Relaxed point defects in CdInPSe (R3m)

Each is one defect in a periodic cell, named by the atoms that it adds and removes. Nearby atoms may have rearranged, and its site needn't be the most stable one. Unless it was free, the lattice is the bulk crystal's, which may come from another functional.

Pd in place of one In atom (Cd12In11P12PdSe12, charge -1, atomic moments summing to 1.4 μB), loosely relaxed in r2SCAN+rVV10:
48
Lattice="-8.4226 2.4314 -6.9843 -2.1056 -8.5099 -6.9843 -10.5282 1.2157 6.9843" pbc="T T T"
P -10.5 -6.065 -11.444
In -10.546 -3.627 -10.678
Se -4.192 -7.289 -8.03
Se -14.733 -3.676 -8.023
Se -6.36 -3.675 -8.023
Se -10.53 -3.635 -8.029
Se -8.405 0.009 -8.03
Cd -16.907 -4.853 -7.014
Cd -10.519 -1.201 -6.963
Cd -8.467 -4.891 -6.913
Cd -12.625 -4.847 -6.893
P -16.829 -4.889 -4.468
P -18.961 -1.196 -4.467
P -14.766 -1.234 -4.452
P -8.621 -4.984 -4.38
P -12.477 -4.862 -4.366
P -4.251 -4.858 -4.444
P -6.328 -1.259 -4.443
P -10.528 -1.209 -4.433
P -12.621 2.419 -4.432
Pd -10.602 -6.123 -3.758
In -6.407 -6.07 -3.706
In -14.648 -6.025 -3.714
In -16.874 -2.454 -3.707
In -8.454 -2.524 -3.707
In -12.661 -2.441 -3.72
In -4.181 -2.419 -3.695
In -14.757 1.193 -3.721
In -10.503 1.222 -3.683
In -6.306 1.185 -3.694
Se -10.517 -6.077 -1.208
Se -12.634 -2.411 -1.047
Se -8.443 -2.417 -1.04
Se -4.218 -2.439 -1.042
Se -14.717 1.199 -1.047
Se -10.48 1.238 -1.026
Se -6.302 1.204 -1.045
Cd -12.568 -7.26 -0.021
Cd -10.548 -3.714 -0.029
Cd -6.355 -3.671 -0.002
Cd -14.741 -3.635 0.002
Cd -16.831 -0.011 0.003
Cd -12.6 0.014 0.023
Cd -4.19 -0.005 0.022
Cd -8.398 -0.005 0.091
P -12.588 0.02 2.557
P -8.339 0.133 2.617
In -10.429 -1.171 3.271

Pd in place of one In atom (Cd12In11P12PdSe12, charge +1), relaxed in r2SCAN+rVV10:
48
Lattice="-8.4226 2.4314 -6.9843 -2.1056 -8.5099 -6.9843 -10.5282 1.2157 6.9843" pbc="T T T"
P -10.459 -6.023 -11.447
In -10.575 -3.586 -10.686
Se -4.187 -7.259 -8.027
Se -14.729 -3.667 -7.985
Se -6.392 -3.674 -8.003
Se -10.528 -3.596 -8.028
Se -8.39 0.023 -8.028
Cd -16.904 -4.861 -7.037
Cd -4.24 -4.83 -6.971
Cd -10.522 -1.167 -6.965
Cd -6.312 -1.233 -6.968
Cd -8.5 -4.888 -6.934
Cd -12.581 -4.83 -6.905
P -16.813 -4.885 -4.483
P -18.965 -1.16 -4.48
P -14.803 -1.237 -4.453
P -8.689 -5 -4.367
P -4.302 -4.839 -4.435
P -6.354 -1.284 -4.432
P -10.537 -1.158 -4.433
P -12.603 2.42 -4.433
P -12.431 -4.768 -4.33
Pd -10.65 -6.132 -3.753
In -6.432 -6.104 -3.659
In -14.638 -6.03 -3.689
In -16.912 -2.459 -3.685
In -8.517 -2.492 -3.658
In -4.193 -2.407 -3.674
In -12.675 -2.337 -3.685
In -14.69 1.156 -3.684
In -6.299 1.168 -3.701
In -10.466 1.268 -3.679
Se -10.541 -6.071 -1.274
Se -12.66 -2.394 -1.034
Se -8.45 -2.389 -1
Se -4.216 -2.419 -1.033
Se -14.727 1.193 -1.032
Se -6.284 1.219 -1.044
Se -10.468 1.266 -1.008
Cd -10.569 -3.681 -0.05
Cd -12.606 -7.265 -0.025
Cd -6.344 -3.645 -0.003
Cd -12.591 0.033 0.018
Cd -4.18 0.005 0.019
Cd -8.377 0.054 0.076
P -12.584 0.039 2.549
P -8.249 0.152 2.652
In -10.441 -1.134 3.294

Pd in place of one In atom (Cd12In11P12PdSe12, charge -3), loosely relaxed in r2SCAN+rVV10:
48
Lattice="-8.4226 2.4314 -6.9843 -2.1056 -8.5099 -6.9843 -10.5282 1.2157 6.9843" pbc="T T T"
P -10.565 -6.104 -11.385
In -10.52 -3.666 -10.635
Se -4.194 -7.316 -8.007
Se -14.755 -3.666 -8.042
Se -10.536 -3.676 -7.994
Se -6.284 -3.633 -8.023
Se -8.431 0.014 -8.011
Cd -14.796 -1.249 -6.956
Cd -12.699 -4.858 -6.857
Cd -20.961 -4.817 -6.942
Cd -16.932 -4.812 -6.943
Cd -8.385 -4.843 -6.876
Cd -10.526 -1.23 -6.949
P -12.441 -5.012 -4.375
P -16.849 -4.873 -4.402
P -8.575 -4.949 -4.392
P -4.182 -4.858 -4.434
P -10.523 -1.255 -4.419
P -18.956 -1.227 -4.409
P -14.715 -1.206 -4.426
P -6.294 -1.195 -4.434
P -12.665 2.453 -4.417
Pd -10.507 -6.077 -3.765
In -12.644 -2.582 -3.765
In -14.869 1.273 -3.758
In -14.651 -6.006 -3.726
In -6.386 -5.992 -3.745
In -8.379 -2.532 -3.749
In -16.822 -2.425 -3.706
In -4.172 -2.413 -3.698
In -10.588 1.181 -3.67
In -6.326 1.228 -3.645
Se -10.524 -6.085 -1.117
Se -12.589 -2.436 -1.054
Se -8.444 -2.435 -1.061
Se -4.226 -2.442 -1.032
Se -14.715 1.248 -1.05
Se -10.521 1.218 -1.024
Se -6.343 1.219 -1.005
Cd -10.521 -3.755 0.031
Cd -14.69 -3.655 0.009
Cd -16.825 0.04 0.008
Cd -12.64 -0.011 0.031
Cd -4.218 0.005 0.037
Cd -8.45 -0.059 0.129
P -12.598 0.014 2.57
P -8.453 0.226 2.611
In -10.418 -1.191 3.254

Pd in place of one In atom (Cd12In11P12PdSe12, charge -2, atomic moments summing to 0.7 μB), loosely relaxed in r2SCAN+rVV10:
48
Lattice="-8.4226 2.4314 -6.9843 -2.1056 -8.5099 -6.9843 -10.5282 1.2157 6.9843" pbc="T T T"
P -10.519 -6.076 -11.378
In -10.542 -3.623 -10.654
Se -4.175 -7.308 -8.004
Se -14.766 -3.666 -8.044
Se -10.54 -3.642 -8.017
Se -6.311 -3.649 -8.017
Se -8.412 0.029 -8.005
Cd -14.786 -1.244 -6.969
Cd -10.519 -1.21 -6.956
Cd -8.426 -4.869 -6.94
Cd -20.967 -4.817 -6.927
Cd -16.913 -4.835 -6.929
Cd -12.675 -4.839 -6.903
P -8.653 -4.999 -4.443
P -16.8 -4.898 -4.397
P -12.432 -4.907 -4.41
P -4.252 -4.863 -4.431
P -6.332 -1.257 -4.431
P -18.952 -1.17 -4.396
P -14.75 -1.224 -4.436
P -10.535 -1.222 -4.425
P -12.639 2.422 -4.426
Pd -10.572 -6.105 -3.701
In -6.445 -6.054 -3.728
In -14.6 -6.022 -3.698
In -8.46 -2.56 -3.728
In -12.658 -2.5 -3.729
In -16.854 -2.445 -3.697
In -4.182 -2.42 -3.691
In -14.809 1.225 -3.729
In -10.533 1.208 -3.663
In -6.301 1.187 -3.672
Se -10.51 -6.074 -1.071
Se -8.45 -2.446 -1.059
Se -12.606 -2.43 -1.037
Se -4.221 -2.442 -1.034
Se -14.72 1.231 -1.037
Se -10.507 1.226 -1.017
Se -6.313 1.198 -1.034
Cd -14.712 -3.648 0.014
Cd -16.828 0.016 0.014
Cd -12.629 -0.003 0.026
Cd -4.198 -0.002 0.028
Cd -10.531 -3.728 0.054
Cd -8.42 -0.047 0.082
P -12.59 0.019 2.567
P -8.358 0.194 2.576
In -10.402 -1.135 3.285

Pd in place of one In atom (Cd12In11P12PdSe12, atomic moments summing to 0.7 μB), relaxed in r2SCAN+rVV10:
48
Lattice="-8.4226 2.4314 -6.9843 -2.1056 -8.5099 -6.9843 -10.5282 1.2157 6.9843" pbc="T T T"
P -10.454 -6.042 -11.427
In -10.558 -3.593 -10.692
Se -4.17 -7.282 -8.022
Se -14.735 -3.682 -8.021
Se -6.364 -3.681 -8.031
Se -10.521 -3.606 -8.047
Se -8.385 0.017 -8.023
Cd -16.909 -4.864 -7.025
Cd -8.476 -4.901 -6.972
Cd -20.996 -4.837 -6.978
Cd -4.222 -4.844 -6.982
Cd -10.511 -1.185 -6.966
Cd -6.298 -1.244 -6.981
Cd -12.589 -4.827 -6.915
P -16.786 -4.906 -4.478
P -18.95 -1.157 -4.478
P -14.785 -1.247 -4.468
P -8.693 -5.027 -4.433
P -4.294 -4.856 -4.446
P -12.424 -4.779 -4.372
P -6.347 -1.303 -4.445
P -10.532 -1.174 -4.436
P -12.592 2.399 -4.436
Pd -10.649 -6.155 -3.789
In -6.443 -6.111 -3.693
In -14.603 -6.033 -3.685
In -16.895 -2.47 -3.71
In -8.511 -2.535 -3.693
In -12.665 -2.366 -3.692
In -4.18 -2.421 -3.689
In -14.691 1.149 -3.692
In -6.28 1.153 -3.71
In -10.455 1.251 -3.664
Se -10.534 -6.092 -1.225
Se -6.272 1.191 -1.065
Se -12.641 -2.401 -1.035
Se -8.447 -2.425 -1.038
Se -4.208 -2.436 -1.045
Se -14.709 1.183 -1.036
Se -10.457 1.248 -1.007
Cd -10.558 -3.717 -0.041
Cd -6.341 -3.668 -0.022
Cd -12.579 0.022 0.026
Cd -4.171 -0.009 0.018
Cd -8.361 0.006 0.066
P -12.568 0.028 2.558
P -8.238 0.132 2.61
In -10.41 -1.134 3.298

Cr in place of one In atom (Cd12CrIn11P12Se12, charge +3, atomic moments summing to 1.9 μB), loosely relaxed in r2SCAN+rVV10:
48
Lattice="-8.4226 2.4314 -6.9843 -2.1056 -8.5099 -6.9843 -10.5282 1.2157 6.9843" pbc="T T T"
P -10.487 -6.06 -11.449
In -10.549 -3.631 -10.692
Se -4.188 -7.293 -8.044
Se -14.683 -3.659 -7.968
Se -6.359 -3.672 -8.031
Se -10.507 -3.623 -8.034
Se -8.407 0.012 -8.046
Cd -16.827 -4.887 -7.03
Cd -12.555 -4.89 -6.96
Cd -4.261 -4.873 -6.99
Cd -6.346 -1.256 -6.987
Cd -10.514 -1.207 -6.978
Cd -8.463 -4.884 -6.93
P -16.812 -4.881 -4.488
P -18.947 -1.186 -4.491
P -12.423 -4.989 -4.372
P -4.266 -4.872 -4.437
P -6.346 -1.262 -4.433
P -14.751 -1.227 -4.438
P -10.529 -1.203 -4.434
P -12.615 2.418 -4.433
P -8.597 -4.963 -4.346
In -14.702 -6.11 -3.704
In -16.88 -2.456 -3.715
In -12.627 -2.46 -3.709
In -4.227 -2.448 -3.692
In -14.752 1.228 -3.707
In -10.493 1.228 -3.673
In -6.309 1.185 -3.701
Cr -10.508 -6.068 -3.605
In -6.37 -6.117 -3.649
In -8.477 -2.46 -3.649
Se -10.505 -6.071 -1.25
Se -12.661 -2.452 -1.049
Se -8.401 -2.381 -0.982
Se -4.195 -2.425 -1.033
Se -14.765 1.198 -1.048
Se -10.525 1.209 -1.024
Se -6.276 1.221 -1.044
Cd -10.537 -3.627 -0.051
Cd -12.62 -7.293 -0.016
Cd -6.303 -3.644 -0.004
Cd -12.655 -0.018 -0.037
Cd -4.189 0 0.009
Cd -8.396 0.077 0.027
P -12.65 -0.016 2.507
P -8.417 0.242 2.616
In -10.528 -1.174 3.276

Cr in place of one In atom (Cd12CrIn11P12Se12, charge +1, atomic moments summing to 1.9 μB), loosely relaxed in r2SCAN+rVV10:
48
Lattice="-8.4226 2.4314 -6.9843 -2.1056 -8.5099 -6.9843 -10.5282 1.2157 6.9843" pbc="T T T"
P -10.487 -6.04 -11.447
In -10.544 -3.603 -10.678
Se -4.193 -7.279 -8.045
Se -6.378 -3.669 -8.002
Se -14.703 -3.645 -7.97
Se -10.515 -3.622 -8.026
Se -8.407 0.023 -8.049
Cd -16.836 -4.867 -6.997
Cd -12.573 -4.881 -6.951
Cd -4.249 -4.855 -6.973
Cd -14.745 -1.197 -6.956
Cd -10.519 -1.193 -6.978
Cd -6.339 -1.235 -6.967
Cd -8.475 -4.88 -6.911
P -16.812 -4.861 -4.463
P -18.948 -1.168 -4.467
P -12.431 -4.968 -4.386
P -4.262 -4.852 -4.44
P -14.758 -1.214 -4.426
P -10.531 -1.193 -4.448
P -6.346 -1.243 -4.434
P -12.632 2.444 -4.445
P -8.583 -4.938 -4.336
In -14.684 -6.09 -3.702
In -16.87 -2.43 -3.678
In -12.621 -2.439 -3.69
In -4.224 -2.427 -3.672
In -10.504 1.247 -3.71
In -6.299 1.203 -3.693
In -14.753 1.253 -3.69
In -6.355 -6.092 -3.641
Cr -10.504 -6.042 -3.597
In -8.471 -2.432 -3.639
Se -10.515 -6.063 -1.231
Se -10.531 1.228 -1.059
Se -12.659 -2.444 -1.05
Se -8.42 -2.369 -0.987
Se -4.209 -2.418 -1.036
Se -14.773 1.217 -1.049
Se -6.298 1.232 -1.04
Cd -12.632 -7.285 -0.01
Cd -10.537 -3.625 -0.019
Cd -12.648 0 -0.032
Cd -4.197 0.011 0.008
Cd -8.42 0.094 0.043
P -12.653 0.004 2.501
P -8.425 0.265 2.609
In -10.523 -1.14 3.279

Cr in place of one In atom (Cd12CrIn11P12Se12, charge -1, atomic moments summing to 3.3 μB), loosely relaxed in r2SCAN+rVV10:
48
Lattice="-8.4226 2.4314 -6.9843 -2.1056 -8.5099 -6.9843 -10.5282 1.2157 6.9843" pbc="T T T"
P -10.505 -6.07 -11.419
In -10.543 -3.623 -10.683
Se -4.183 -7.301 -8.03
Se -14.737 -3.668 -8.039
Se -6.345 -3.668 -8.029
Se -10.533 -3.638 -8.041
Se -8.41 0.02 -8.033
Cd -16.862 -4.87 -6.961
Cd -4.214 -4.862 -6.987
Cd -21.007 -4.841 -6.966
Cd -10.52 -1.209 -6.978
Cd -6.314 -1.225 -6.987
Cd -12.636 -4.858 -6.93
Cd -8.458 -4.888 -6.946
P -4.255 -4.868 -4.451
P -6.338 -1.258 -4.452
P -14.756 -1.23 -4.456
P -8.59 -4.962 -4.425
P -16.803 -4.893 -4.43
P -12.469 -4.905 -4.418
P -18.952 -1.171 -4.43
P -10.536 -1.215 -4.448
P -12.632 2.414 -4.448
In -6.404 -6.08 -3.715
In -14.635 -6.05 -3.711
In -12.651 -2.473 -3.728
In -8.46 -2.513 -3.714
In -16.862 -2.447 -3.707
In -4.198 -2.43 -3.702
In -14.783 1.215 -3.73
In -10.517 1.215 -3.691
In -6.3 1.183 -3.697
Cr -10.532 -6.079 -3.577
Se -10.492 -6.063 -1.066
Se -12.633 -2.429 -1.056
Se -8.437 -2.424 -1.054
Se -4.217 -2.44 -1.052
Se -14.735 1.209 -1.058
Se -6.307 1.199 -1.057
Se -10.508 1.224 -1.047
Cd -10.54 -3.666 0.022
Cd -6.348 -3.668 -0.003
Cd -12.625 0.002 -0.002
Cd -4.197 -0.004 0.007
Cd -8.416 -0.007 0.054
P -12.613 0.007 2.535
P -8.371 0.166 2.566
In -10.445 -1.144 3.269

Cr in place of one In atom (Cd12CrIn11P12Se12, charge -3, atomic moments summing to 3.1 μB), loosely relaxed in r2SCAN+rVV10:
48
Lattice="-8.4226 2.4314 -6.9843 -2.1056 -8.5099 -6.9843 -10.5282 1.2157 6.9843" pbc="T T T"
P -10.543 -6.092 -11.411
In -10.539 -3.651 -10.664
Se -14.739 -3.664 -8.051
Se -4.192 -7.311 -8.03
Se -10.529 -3.663 -8.018
Se -6.317 -3.655 -8.029
Se -8.421 0.009 -8.032
Cd -20.988 -4.836 -6.965
Cd -16.885 -4.839 -6.97
Cd -14.78 -1.239 -6.981
Cd -10.524 -1.219 -6.971
Cd -12.661 -4.858 -6.904
Cd -8.419 -4.862 -6.888
P -4.206 -4.854 -4.456
P -14.732 -1.212 -4.452
P -6.301 -1.219 -4.455
P -12.516 -4.955 -4.403
P -16.85 -4.876 -4.433
P -8.566 -4.94 -4.387
P -18.96 -1.228 -4.439
P -10.518 -1.237 -4.442
P -12.646 2.448 -4.441
In -12.64 -2.517 -3.755
In -14.816 1.252 -3.755
In -14.682 -6.033 -3.727
In -6.381 -6.019 -3.744
In -8.4 -2.511 -3.74
In -16.837 -2.434 -3.712
In -4.172 -2.414 -3.716
In -10.56 1.194 -3.692
In -6.32 1.204 -3.677
Cr -10.547 -6.078 -3.642
Se -10.515 -6.083 -1.108
Se -12.605 -2.434 -1.065
Se -8.435 -2.417 -1.063
Se -4.221 -2.442 -1.052
Se -14.718 1.229 -1.065
Se -10.51 1.222 -1.044
Se -6.323 1.218 -1.03
Cd -14.71 -3.65 -0.008
Cd -10.516 -3.709 0.007
Cd -16.826 0.014 -0.008
Cd -12.625 -0.005 0.006
Cd -4.206 -0.004 0.014
Cd -8.426 -0.021 0.092
P -12.594 0.011 2.541
P -8.442 0.158 2.593
In -10.447 -1.205 3.254

Cr in place of one In atom (Cd12CrIn11P12Se12, charge -2, atomic moments summing to 3.8 μB), loosely relaxed in r2SCAN+rVV10:
48
Lattice="-8.4226 2.4314 -6.9843 -2.1056 -8.5099 -6.9843 -10.5282 1.2157 6.9843" pbc="T T T"
P -10.546 -6.096 -11.407
In -10.526 -3.655 -10.667
Se -14.738 -3.666 -8.051
Se -4.194 -7.311 -8.028
Se -10.531 -3.66 -8.024
Se -6.313 -3.651 -8.038
Se -8.423 0.01 -8.03
Cd -20.997 -4.838 -6.959
Cd -16.888 -4.841 -6.971
Cd -10.525 -1.22 -6.97
Cd -12.662 -4.86 -6.903
Cd -8.42 -4.862 -6.908
P -4.198 -4.862 -4.458
P -14.733 -1.215 -4.457
P -6.304 -1.212 -4.457
P -12.51 -4.958 -4.402
P -16.841 -4.876 -4.433
P -8.53 -4.923 -4.405
P -18.956 -1.217 -4.438
P -10.526 -1.236 -4.44
P -12.65 2.439 -4.44
In -12.643 -2.522 -3.753
In -14.823 1.248 -3.752
In -14.675 -6.039 -3.725
In -6.367 -6.027 -3.742
In -8.4 -2.501 -3.739
In -16.837 -2.433 -3.716
In -4.187 -2.424 -3.71
In -10.561 1.194 -3.685
In -6.315 1.213 -3.679
Cr -10.515 -6.064 -3.624
Se -10.52 -6.083 -1.087
Se -12.609 -2.432 -1.067
Se -8.436 -2.418 -1.065
Se -4.221 -2.442 -1.052
Se -14.721 1.227 -1.066
Se -10.515 1.219 -1.041
Se -6.323 1.215 -1.035
Cd -14.716 -3.65 -0.012
Cd -10.524 -3.706 0.008
Cd -6.36 -3.672 -0.003
Cd -16.831 0.013 -0.01
Cd -12.631 -0.006 0.009
Cd -4.208 -0.002 0.015
Cd -8.429 -0.022 0.09
P -12.612 0.003 2.545
P -8.442 0.159 2.591
In -10.453 -1.193 3.256

Cr in place of one In atom (Cd12CrIn11P12Se12, atomic moments summing to 2.6 μB), loosely relaxed in r2SCAN+rVV10:
48
Lattice="-8.4226 2.4314 -6.9843 -2.1056 -8.5099 -6.9843 -10.5282 1.2157 6.9843" pbc="T T T"
P -10.484 -6.037 -11.458
In -10.549 -3.603 -10.679
Se -4.199 -7.273 -8.036
Se -14.713 -3.66 -7.991
Se -6.384 -3.671 -8.004
Se -10.521 -3.62 -8.027
Se -8.409 0.022 -8.039
Cd -16.879 -4.853 -7.016
Cd -4.24 -4.844 -6.972
Cd -10.523 -1.19 -6.97
Cd -6.327 -1.228 -6.971
Cd -12.59 -4.853 -6.905
Cd -8.485 -4.885 -6.888
P -16.824 -4.87 -4.473
P -18.957 -1.172 -4.472
P -12.481 -4.842 -4.355
P -4.265 -4.849 -4.437
P -14.778 -1.224 -4.443
P -10.53 -1.181 -4.438
P -6.344 -1.247 -4.436
P -12.617 2.433 -4.438
P -8.609 -4.954 -4.334
Cr -10.581 -6.086 -3.669
In -6.387 -6.08 -3.665
In -14.669 -6.041 -3.705
In -8.47 -2.468 -3.664
In -16.886 -2.442 -3.683
In -12.653 -2.388 -3.696
In -4.202 -2.412 -3.685
In -14.727 1.2 -3.697
In -6.303 1.198 -3.694
In -10.488 1.252 -3.694
Se -10.513 -6.055 -1.238
Se -12.656 -2.411 -1.041
Se -8.434 -2.382 -1.007
Se -4.216 -2.422 -1.038
Se -14.745 1.207 -1.042
Se -10.496 1.247 -1.035
Se -6.301 1.229 -1.043
Cd -12.6 -7.261 -0.031
Cd -10.55 -3.662 -0.031
Cd -6.34 -3.646 0.009
Cd -12.619 0.022 0.002
Cd -4.198 0.009 0.015
Cd -8.403 0.054 0.08
P -12.615 0.025 2.535
P -8.34 0.154 2.631
In -10.47 -1.15 3.276

Cr in place of one In atom (Cd12CrIn11P12Se12, charge +2, atomic moments summing to 1.3 μB), loosely relaxed in r2SCAN+rVV10:
48
Lattice="-8.4226 2.4314 -6.9843 -2.1056 -8.5099 -6.9843 -10.5282 1.2157 6.9843" pbc="T T T"
P -10.492 -6.057 -11.459
In -10.553 -3.626 -10.691
Se -4.192 -7.287 -8.057
Se -8.407 0.013 -8.059
Se -14.693 -3.66 -7.97
Se -6.376 -3.679 -8.015
Se -10.513 -3.626 -8.034
Cd -16.837 -4.878 -7.02
Cd -12.562 -4.888 -6.958
Cd -4.259 -4.87 -6.982
Cd -6.348 -1.251 -6.981
Cd -14.732 -1.214 -6.97
Cd -10.515 -1.202 -6.984
Cd -8.475 -4.89 -6.917
P -16.819 -4.877 -4.483
P -18.952 -1.186 -4.485
P -12.421 -4.987 -4.373
P -4.272 -4.87 -4.44
P -6.354 -1.261 -4.438
P -14.761 -1.228 -4.434
P -10.532 -1.203 -4.448
P -12.622 2.421 -4.447
P -8.605 -4.964 -4.336
In -14.703 -6.112 -3.714
In -16.88 -2.45 -3.693
In -12.626 -2.449 -3.699
In -4.231 -2.443 -3.684
In -14.75 1.233 -3.7
In -10.499 1.23 -3.687
In -6.312 1.186 -3.703
Cr -10.515 -6.066 -3.61
In -6.365 -6.117 -3.645
In -8.481 -2.453 -3.644
Se -10.513 -6.07 -1.256
Se -12.664 -2.453 -1.052
Se -14.776 1.205 -1.053
Se -8.41 -2.386 -0.984
Se -4.204 -2.428 -1.041
Se -10.526 1.215 -1.04
Se -6.287 1.221 -1.046
Cd -10.541 -3.631 -0.038
Cd -12.655 -0.009 -0.045
Cd -4.19 0.001 0.003
Cd -8.405 0.074 0.023
P -12.66 -0.016 2.491
P -8.421 0.255 2.612
In -10.535 -1.164 3.266
Cd -10.525 1.216 6.96

Ca in place of one In atom (CaCd12In11P12Se12, charge -1), relaxed in r2SCAN+rVV10:
48
Lattice="-8.4226 2.4314 -6.9843 -2.1056 -8.5099 -6.9843 -10.5282 1.2157 6.9843" pbc="T T T"
P -10.588 -6.117 -11.353
In -10.511 -3.678 -10.662
Se -14.762 -3.649 -8.093
Se -6.262 -3.619 -8.067
Se -4.217 -7.306 -8.018
Se -10.539 -3.662 -8.027
Se -8.433 -0.004 -8.023
Cd -12.691 -4.858 -6.988
Cd -8.377 -4.841 -7.037
Cd -10.541 -1.229 -6.978
Cd -16.799 -4.898 -6.913
Cd -8.497 2.384 -6.881
P -12.706 -4.87 -4.491
P -4.14 -4.854 -4.47
P -8.278 -4.784 -4.549
P -14.718 -1.208 -4.492
P -10.53 -1.238 -4.452
P -6.27 -1.164 -4.47
P -12.653 2.438 -4.451
P -16.851 -4.86 -4.396
P -18.95 -1.229 -4.398
In -6.263 -6.038 -3.771
In -12.656 -2.478 -3.752
In -8.359 -2.411 -3.778
In -14.787 1.212 -3.752
In -14.747 -6.068 -3.695
In -16.807 -2.412 -3.726
In -4.198 -2.429 -3.705
In -10.595 1.175 -3.664
In -6.33 1.24 -3.679
Ca -10.443 -6.037 -3.441
Se -8.433 -2.461 -1.114
Se -12.611 -2.426 -1.08
Se -4.217 -2.438 -1.059
Se -14.721 1.224 -1.081
Se -10.543 1.202 -1.035
Se -6.332 1.207 -1.043
Se -10.553 -6.101 -0.699
Cd -6.342 -3.665 -0.03
Cd -14.706 -3.646 -0.013
Cd -8.442 -0.063 -0.009
Cd -16.829 0.023 -0.013
Cd -12.65 -0.013 0.018
Cd -4.228 -0.009 0.009
Cd -10.53 -3.601 0.068
P -8.46 -0.069 2.488
P -12.632 -0.003 2.546
In -10.52 -1.234 3.284

Ca in place of one In atom (CaCd12In11P12Se12, charge +1), relaxed in r2SCAN+rVV10:
48
Lattice="-8.4226 2.4314 -6.9843 -2.1056 -8.5099 -6.9843 -10.5282 1.2157 6.9843" pbc="T T T"
Cd -10.59 -6.066 -13.831
P -10.563 -6.22 -11.335
In -10.569 -3.785 -10.648
Se -14.823 -3.567 -8.155
Se -4.184 -7.371 -8.06
Se -6.244 -3.716 -8.051
Se -10.522 -3.752 -8.026
Se -8.404 0.012 -7.939
Cd -8.357 -4.999 -7.176
Cd -12.788 -4.841 -7.113
Cd -10.533 -1.326 -6.976
Cd -16.718 -4.955 -6.933
P -8.42 -5.414 -4.664
P -12.834 -4.746 -4.619
P -4.154 -4.91 -4.509
P -10.587 -1.413 -4.457
P -6.343 -1.357 -4.534
P -14.961 -0.917 -4.517
P -12.459 2.278 -4.455
P -9.904 -7.204 -4.381
P -16.861 -4.903 -4.427
P -18.992 -1.26 -4.317
In -12.958 -2.319 -3.909
In -6.171 -6.238 -3.793
In -6.316 1.109 -3.763
In -14.749 -6.046 -3.705
In -8.414 -2.591 -3.748
In -16.826 -2.454 -3.697
In -4.254 -2.514 -3.689
In -14.787 1.597 -3.726
In -10.473 0.981 -3.58
Ca -10.707 -4.804 -2.931
Se -12.577 -2.573 -1.207
Se -6.166 1.056 -1.151
Se -4.208 -2.552 -1.065
Se -8.53 -2.258 -1.075
Se -14.707 1.185 -1.086
Se -10.544 1.147 -0.962
Se -10.494 -6.113 -0.574
Cd -6.474 -3.579 -0.065
Cd -12.655 -0.18 -0.086
Cd -16.78 -0.076 -0.081
Cd -14.657 -3.728 -0.047
Cd -4.115 -0.138 0.017
Cd -10.474 -3.581 0.186
Cd -8.305 0.417 0.22
P -12.731 0.019 2.467
In -11.061 -1.44 3.554

Ag in place of one In atom (AgCd12In11P12Se12, charge -2), relaxed in r2SCAN+rVV10:
48
Lattice="-8.4226 2.4314 -6.9843 -2.1056 -8.5099 -6.9843 -10.5282 1.2157 6.9843" pbc="T T T"
P -10.554 -6.098 -11.407
In -10.517 -3.664 -10.653
Se -14.749 -3.66 -8.051
Se -4.202 -7.313 -8.021
Se -10.53 -3.67 -8.012
Se -6.286 -3.636 -8.039
Se -8.431 0.007 -8.023
Cd -20.986 -4.83 -6.96
Cd -16.913 -4.822 -6.964
Cd -14.776 -1.238 -6.979
Cd -10.528 -1.229 -6.966
Cd -12.683 -4.857 -6.906
Cd -8.389 -4.849 -6.924
P -16.85 -4.869 -4.425
P -12.573 -4.92 -4.413
P -8.465 -4.892 -4.432
P -4.181 -4.864 -4.449
P -18.954 -1.226 -4.429
P -14.722 -1.208 -4.448
P -10.525 -1.238 -4.435
P -6.301 -1.197 -4.45
P -12.652 2.442 -4.434
Ag -10.515 -6.074 -3.798
In -14.696 -6.038 -3.718
In -6.346 -6.025 -3.735
In -12.644 -2.511 -3.737
In -8.391 -2.491 -3.741
In -16.827 -2.427 -3.71
In -4.191 -2.424 -3.705
In -14.814 1.243 -3.735
In -10.566 1.193 -3.681
In -6.323 1.225 -3.668
Se -10.528 -6.085 -1.085
Se -12.6 -2.43 -1.054
Se -8.437 -2.439 -1.071
Se -14.718 1.238 -1.054
Se -4.219 -2.439 -1.046
Se -10.517 1.219 -1.037
Se -6.334 1.217 -1.027
Cd -14.703 -3.655 -0.003
Cd -10.522 -3.734 0.015
Cd -16.831 0.026 -0.004
Cd -12.634 -0.005 0.015
Cd -4.218 0.002 0.02
Cd -8.44 -0.051 0.075
P -12.616 0.005 2.551
P -8.441 0.077 2.569
In -10.468 -1.209 3.265

Ag in place of one In atom (AgCd12In11P12Se12, atomic moments summing to 1.2 μB), loosely relaxed in r2SCAN+rVV10:
48
Lattice="-8.4226 2.4314 -6.9843 -2.1056 -8.5099 -6.9843 -10.5282 1.2157 6.9843" pbc="T T T"
P -10.512 -6.074 -11.426
In -10.547 -3.638 -10.675
Se -4.197 -7.295 -8.028
Se -14.736 -3.67 -8.022
Se -6.33 -3.66 -8.027
Se -10.524 -3.642 -8.025
Se -8.411 0.008 -8.028
Cd -16.889 -4.861 -6.998
Cd -8.434 -4.876 -6.958
Cd -21.023 -4.847 -6.982
Cd -10.522 -1.209 -6.972
Cd -12.624 -4.854 -6.929
P -16.835 -4.885 -4.454
P -18.961 -1.2 -4.45
P -14.761 -1.232 -4.456
P -8.5 -4.915 -4.428
P -4.236 -4.858 -4.449
P -12.546 -4.841 -4.398
P -10.534 -1.211 -4.441
P -6.322 -1.249 -4.449
P -12.627 2.414 -4.442
Ag -10.574 -6.104 -3.748
In -6.363 -6.093 -3.695
In -14.679 -6.049 -3.702
In -8.454 -2.476 -3.691
In -16.868 -2.449 -3.703
In -12.661 -2.428 -3.709
In -4.193 -2.426 -3.687
In -14.749 1.186 -3.711
In -10.519 1.214 -3.685
In -6.314 1.187 -3.692
Se -10.533 -6.082 -1.107
Se -12.629 -2.418 -1.047
Se -8.437 -2.425 -1.036
Se -4.213 -2.439 -1.041
Se -14.724 1.207 -1.048
Se -10.496 1.231 -1.028
Se -6.306 1.209 -1.042
Cd -10.546 -3.691 -0.009
Cd -6.34 -3.665 -0.004
Cd -14.732 -3.644 -0.001
Cd -16.836 -0.003 -0.001
Cd -12.616 0.007 0.012
Cd -4.199 -0.008 0.012
Cd -8.406 -0.001 0.053
P -12.604 0.013 2.546
P -8.354 0.066 2.584
In -10.465 -1.181 3.282
